Relaxed structures from a DFT study of Zn on Ga's site next to interstitial H in GaN (P63mc)

They can include metastable forms, forms that only their symmetry keeps from distorting, and reference structures, such as a clean host or a free molecule. Many lattices were held, and may come from another functional. Learned potentials proposed many of the starting structures, and made any amorphous part.

A supercell with the defect (35 Ga, 1 H, 36 N and 1 Zn atoms), relaxed in r2SCAN:
73
Lattice="-7.9599 2.7574 5.1846 7.9599 -2.7574 5.1846 4.7759 8.2721 5.1846" pbc="T T T"
N -0.002 1.814 1.942
Ga -1.596 0.917 2.598
Ga 1.589 0.91 2.593
N 6.363 -1.839 4.537
N -1.597 0.925 4.548
N 1.592 0.906 4.542
N -3.268 3.632 4.494
N 0.083 3.629 4.494
N 3.197 3.68 4.542
N 4.768 0.917 4.586
Zn -1.593 4.595 4.572
Ga 4.773 -0.933 5.185
Ga -3.191 1.847 5.179
Ga 0.001 1.841 5.177
Ga 3.165 1.845 5.182
Ga 6.368 1.838 5.205
Ga 1.59 4.589 5.179
Ga 4.768 4.608 5.185
Ga 3.181 7.353 5.182
H -1.593 4.596 6.384
N 4.773 -0.941 7.126
N -3.186 1.845 7.138
N -0.004 1.841 7.137
N 3.16 1.848 7.124
N -4.778 4.594 7.14
N 1.589 4.593 7.139
N 4.76 4.612 7.126
N 7.982 4.605 7.126
N -0.003 7.349 7.137
N 6.368 7.346 7.134
N 3.18 7.355 7.134
N 6.368 1.837 7.17
N -1.593 4.595 7.397
Ga 4.726 0.893 7.735
Ga 8.011 0.891 7.736
Ga 6.37 3.733 7.736
Ga -1.595 0.922 7.772
Ga 1.586 0.913 7.777
Ga -3.236 3.649 7.833
Ga 0.052 3.647 7.833
Ga 3.189 3.679 7.777
Ga 9.558 3.678 7.782
Ga -4.765 6.435 7.779
Ga 1.592 6.434 7.772
Ga 4.77 6.443 7.782
Ga 7.961 6.434 7.778
Ga -1.59 6.493 7.833
Ga -0.001 9.189 7.778
N 1.581 0.917 9.727
N 3.191 3.675 9.728
N 9.552 3.675 9.733
N 6.369 3.771 9.679
N 1.596 6.434 9.722
N 4.767 6.445 9.732
N 7.965 6.438 9.727
N -3.186 9.198 9.723
N -0.004 9.183 9.727
N 0.011 3.672 9.771
N -1.589 6.443 9.771
Ga -0.004 1.82 10.369
Ga 3.183 1.833 10.363
Ga 1.611 4.601 10.368
Ga 4.784 4.597 10.362
Ga 7.955 4.593 10.363
Ga 6.369 7.346 10.365
Ga 0.015 7.358 10.369
Ga 3.181 7.36 10.367
Ga -1.591 10.108 10.365
N 1.617 4.605 12.31
N 4.783 4.597 12.322
N 3.183 7.358 12.319
N 6.369 7.351 12.319
Ga 4.773 6.442 12.956

A supercell with the defect (35 Ga, 1 H, 36 N and 1 Zn atoms), relaxed in HSE06:
73
Lattice="-7.9599 2.7574 5.1846 7.9599 -2.7574 5.1846 4.7759 8.2721 5.1846" pbc="T T T"
N -0.001 1.813 1.941
Ga -1.595 0.917 2.596
Ga 1.589 0.909 2.592
N 6.363 -1.839 4.538
N -1.597 0.925 4.548
N 1.593 0.905 4.543
N -3.273 3.629 4.491
N 0.088 3.626 4.492
N 3.198 3.679 4.543
N 4.768 0.917 4.589
Zn -1.593 4.594 4.56
Ga 4.773 -0.933 5.184
Ga -3.192 1.847 5.177
Ga 0.001 1.842 5.176
Ga 3.165 1.845 5.181
Ga 6.368 1.838 5.206
Ga 1.59 4.588 5.177
Ga 4.767 4.608 5.184
Ga 3.181 7.353 5.181
H -1.59 4.598 6.396
N 4.773 -0.941 7.125
N -3.186 1.847 7.139
N -0.004 1.842 7.139
N 3.159 1.848 7.124
N -4.777 4.593 7.141
N 1.589 4.593 7.14
N 4.759 4.613 7.126
N 7.983 4.605 7.126
N -0.004 7.348 7.139
N 6.368 7.346 7.135
N 3.179 7.355 7.135
N 6.368 1.837 7.173
N -1.592 4.596 7.403
Ga 4.723 0.891 7.733
Ga 8.015 0.889 7.733
Ga 6.37 3.737 7.734
Ga -1.596 0.923 7.772
Ga 1.585 0.913 7.777
Ga -3.236 3.649 7.836
Ga 0.052 3.647 7.836
Ga 3.188 3.679 7.776
Ga 9.558 3.678 7.781
Ga -4.764 6.435 7.778
Ga 1.592 6.434 7.771
Ga 4.77 6.444 7.781
Ga 7.962 6.434 7.777
Ga -1.59 6.494 7.836
Ga -0.001 9.188 7.777
N 1.58 0.916 9.728
N 3.191 3.674 9.728
N 9.552 3.675 9.733
N 6.369 3.776 9.676
N 1.596 6.434 9.723
N 4.766 6.446 9.733
N 7.965 6.438 9.727
N -3.187 9.197 9.723
N -0.005 9.182 9.728
N 0.011 3.671 9.774
N -1.589 6.444 9.774
Ga -0.004 1.819 10.369
Ga 3.183 1.832 10.362
Ga 1.612 4.602 10.368
Ga 4.784 4.598 10.361
Ga 7.953 4.593 10.361
Ga 6.369 7.346 10.364
Ga 0.016 7.358 10.369
Ga 3.182 7.361 10.366
Ga -1.592 10.107 10.364
N 1.618 4.604 12.31
N 4.785 4.597 12.324
N 3.183 7.358 12.32
N 6.369 7.35 12.32
Ga 4.773 6.442 12.955

A supercell with the defect (35 Ga, 1 H, 36 N and 1 Zn atoms), relaxed in PBEsol:
73
Lattice="-7.9599 2.7574 5.1846 7.9599 -2.7574 5.1846 4.7759 8.2721 5.1846" pbc="T T T"
N -0.001 1.813 1.942
Ga -1.595 0.917 2.598
Ga 1.589 0.91 2.594
N 6.363 -1.839 4.538
N -1.598 0.925 4.548
N 1.592 0.906 4.543
N -3.267 3.633 4.494
N 0.082 3.63 4.495
N 3.197 3.68 4.543
N 4.768 0.917 4.587
Zn -1.594 4.594 4.562
Ga 4.773 -0.933 5.185
Ga -3.191 1.847 5.179
Ga 0 1.841 5.178
Ga 3.165 1.845 5.182
Ga 6.368 1.838 5.204
Ga 1.589 4.589 5.179
Ga 4.767 4.608 5.185
Ga 3.181 7.353 5.182
H -1.59 4.597 6.372
N 4.773 -0.941 7.126
N -3.186 1.846 7.138
N -0.004 1.841 7.138
N 3.16 1.848 7.125
N -4.778 4.594 7.14
N 1.589 4.593 7.139
N 4.76 4.612 7.126
N 7.983 4.605 7.126
N -0.003 7.349 7.138
N 6.368 7.346 7.134
N 3.18 7.355 7.134
N 6.368 1.837 7.168
N -1.592 4.596 7.399
Ga 4.725 0.893 7.734
Ga 8.013 0.891 7.735
Ga 6.37 3.734 7.735
Ga -1.595 0.923 7.773
Ga 1.585 0.914 7.778
Ga 0.051 3.648 7.834
Ga -3.235 3.651 7.834
Ga 3.188 3.679 7.778
Ga 9.558 3.678 7.783
Ga -4.765 6.435 7.779
Ga 1.593 6.434 7.772
Ga 4.771 6.444 7.783
Ga 7.962 6.434 7.779
Ga -1.59 6.492 7.834
Ga -0.001 9.188 7.779
N 1.581 0.917 9.728
N 3.191 3.674 9.728
N 9.552 3.674 9.733
N 6.369 3.769 9.679
N 1.596 6.434 9.722
N 4.767 6.445 9.733
N 7.964 6.437 9.727
N -3.186 9.198 9.723
N -0.004 9.183 9.728
N 0.011 3.671 9.772
N -1.589 6.444 9.772
Ga -0.005 1.819 10.37
Ga 3.183 1.832 10.363
Ga 1.611 4.601 10.369
Ga 4.784 4.596 10.363
Ga 7.954 4.592 10.363
Ga 6.369 7.346 10.366
Ga 0.015 7.358 10.37
Ga 3.181 7.36 10.367
Ga -1.592 10.107 10.365
N 1.618 4.605 12.31
N 4.784 4.597 12.323
N 3.182 7.358 12.32
N 6.369 7.351 12.32
Ga 4.773 6.442 12.956

A supercell with the defect (35 Ga, 1 H, 36 N and 1 Zn atoms), relaxed in RPBE:
73
Lattice="-7.9599 2.7574 5.1846 7.9599 -2.7574 5.1846 4.7759 8.2721 5.1846" pbc="T T T"
N -0.002 1.813 1.942
Ga -1.595 0.917 2.599
Ga 1.589 0.909 2.594
N 6.363 -1.839 4.537
N -1.598 0.925 4.549
N 1.592 0.905 4.543
N -3.27 3.631 4.499
N 0.085 3.628 4.499
N 3.197 3.68 4.543
N 4.769 0.918 4.585
Zn -1.594 4.593 4.569
Ga 4.773 -0.932 5.184
Ga -3.191 1.846 5.18
Ga 0 1.839 5.179
Ga 3.165 1.845 5.181
Ga 6.367 1.838 5.205
Ga 1.591 4.59 5.181
Ga 4.769 4.608 5.184
Ga 3.182 7.353 5.182
H -1.59 4.597 6.371
N 4.774 -0.941 7.126
N -3.186 1.845 7.137
N -0.004 1.84 7.138
N 3.159 1.849 7.124
N -4.779 4.595 7.14
N 1.59 4.594 7.139
N 4.76 4.613 7.126
N 7.983 4.604 7.126
N -0.002 7.349 7.137
N 6.369 7.346 7.134
N 3.181 7.355 7.134
N 6.368 1.838 7.17
N -1.592 4.596 7.387
Ga 4.724 0.893 7.735
Ga 8.013 0.89 7.736
Ga 6.37 3.735 7.737
Ga -1.596 0.922 7.773
Ga 1.585 0.913 7.778
Ga 0.051 3.647 7.83
Ga -3.236 3.65 7.83
Ga 3.189 3.679 7.778
Ga 9.558 3.677 7.784
Ga -4.765 6.435 7.78
Ga 1.594 6.434 7.772
Ga 4.771 6.444 7.783
Ga 7.962 6.433 7.779
Ga -1.59 6.493 7.83
Ga 0 9.188 7.779
N 1.58 0.917 9.728
N 3.19 3.675 9.728
N 9.552 3.675 9.734
N 6.369 3.772 9.684
N 1.596 6.434 9.722
N 4.766 6.445 9.733
N 7.965 6.437 9.727
N -3.186 9.198 9.723
N -0.005 9.182 9.728
N 0.009 3.672 9.771
N -1.589 6.442 9.77
Ga -0.006 1.82 10.369
Ga 3.181 1.834 10.365
Ga 1.61 4.601 10.367
Ga 4.782 4.597 10.364
Ga 7.956 4.592 10.364
Ga 6.369 7.345 10.366
Ga 0.015 7.356 10.369
Ga 3.181 7.36 10.368
Ga -1.591 10.108 10.365
N 1.617 4.605 12.31
N 4.782 4.598 12.322
N 3.182 7.358 12.32
N 6.37 7.35 12.32
Ga 4.773 6.442 12.956
